Relaxed structures: R3m NiS(11-20) on Fm-3m TaN(100)

5 cells of NiS(11-20) on 9 of TaN(100), with [1-10-4] along [01-3]; the film is strained by +1.6% and +0.1% in the plane and −0.5% along its normal. The learned potential PET-MAD placed the film on the substrate, for up to three pairs of terminations. DFT then relaxed up to 6 Å on each side of the interface, with the rest of the substrate held and the rest of the film rigid, and the same atoms of each slab alone.

The strained slab of R3m NiS(11-20) alone (45 Ni and 45 S atoms), relaxed in r2SCAN+rVV10:
90
Lattice="3.1032 6.2063 0 -12.4126 3.1032 0 0 0 26.88" pbc="T T F"
S -3.474 2.051 6.953
S -0.371 2.672 6.953
S -9.681 6.396 6.953
S -6.577 7.016 6.953
S -3.474 7.637 6.953
Ni -1.633 0.988 7.579
Ni -10.943 4.712 7.579
Ni -7.839 5.332 7.579
Ni -4.736 5.953 7.579
Ni -1.633 6.574 7.579
S -12.26 3.232 8.46
S -9.156 3.853 8.46
S -6.053 4.474 8.46
S -2.95 5.094 8.46
S 0.153 5.715 8.46
Ni -5.635 2.361 8.766
Ni -2.532 2.982 8.766
Ni 0.571 3.602 8.766
Ni -8.738 7.326 8.766
Ni -5.635 7.947 8.766
Ni -2.26 0.943 10.053
Ni -11.569 4.667 10.054
Ni -8.466 5.287 10.053
Ni -5.363 5.908 10.054
Ni -2.259 6.528 10.054
S -4.046 2.211 10.291
S -0.943 2.831 10.291
S -10.252 6.555 10.291
S -7.149 7.176 10.291
S -4.046 7.797 10.291
S -11.846 3.432 11.856
S -8.742 4.052 11.856
S -5.639 4.673 11.856
S -2.536 5.293 11.856
S 0.567 5.914 11.856
Ni -6.959 2.739 12.2
Ni -3.856 3.36 12.2
Ni -0.753 3.981 12.2
Ni -10.063 7.704 12.2
Ni -6.959 8.325 12.2
Ni -1.162 0.52 13.438
S -5.127 1.968 13.438
S -2.024 2.589 13.438
S 1.079 3.21 13.438
Ni -10.472 4.244 13.438
Ni -7.369 4.864 13.438
Ni -4.265 5.485 13.438
Ni -1.162 6.105 13.438
S -8.23 6.933 13.438
S -5.127 7.554 13.438
Ni -6.96 2.74 14.677
Ni -3.857 3.361 14.677
Ni -0.754 3.981 14.677
Ni -10.063 7.705 14.677
Ni -6.96 8.326 14.677
S -11.852 3.436 15.017
S -8.748 4.056 15.017
S -5.645 4.677 15.017
S -2.542 5.297 15.017
S 0.561 5.918 15.017
S -4.017 2.24 16.593
S -0.913 2.861 16.593
S -10.223 6.585 16.593
S -7.12 7.205 16.593
S -4.017 7.826 16.593
Ni -2.315 0.925 16.799
Ni -11.624 4.649 16.799
Ni -8.521 5.27 16.799
Ni -5.418 5.89 16.799
Ni -2.315 6.511 16.799
Ni -5.598 2.343 18.123
Ni -2.495 2.963 18.123
Ni 0.608 3.584 18.123
Ni -8.702 7.308 18.123
Ni -5.598 7.929 18.123
S -12.167 3.209 18.418
S -9.064 3.829 18.418
S -5.961 4.45 18.418
S -2.858 5.071 18.418
S 0.245 5.691 18.418
Ni -1.537 0.967 19.251
Ni -10.847 4.691 19.251
Ni -7.743 5.311 19.251
Ni -4.64 5.932 19.251
Ni -1.537 6.553 19.251
S -3.378 1.999 19.933
S -0.274 2.619 19.933
S -9.584 6.343 19.933
S -6.481 6.964 19.933
S -3.378 7.585 19.933
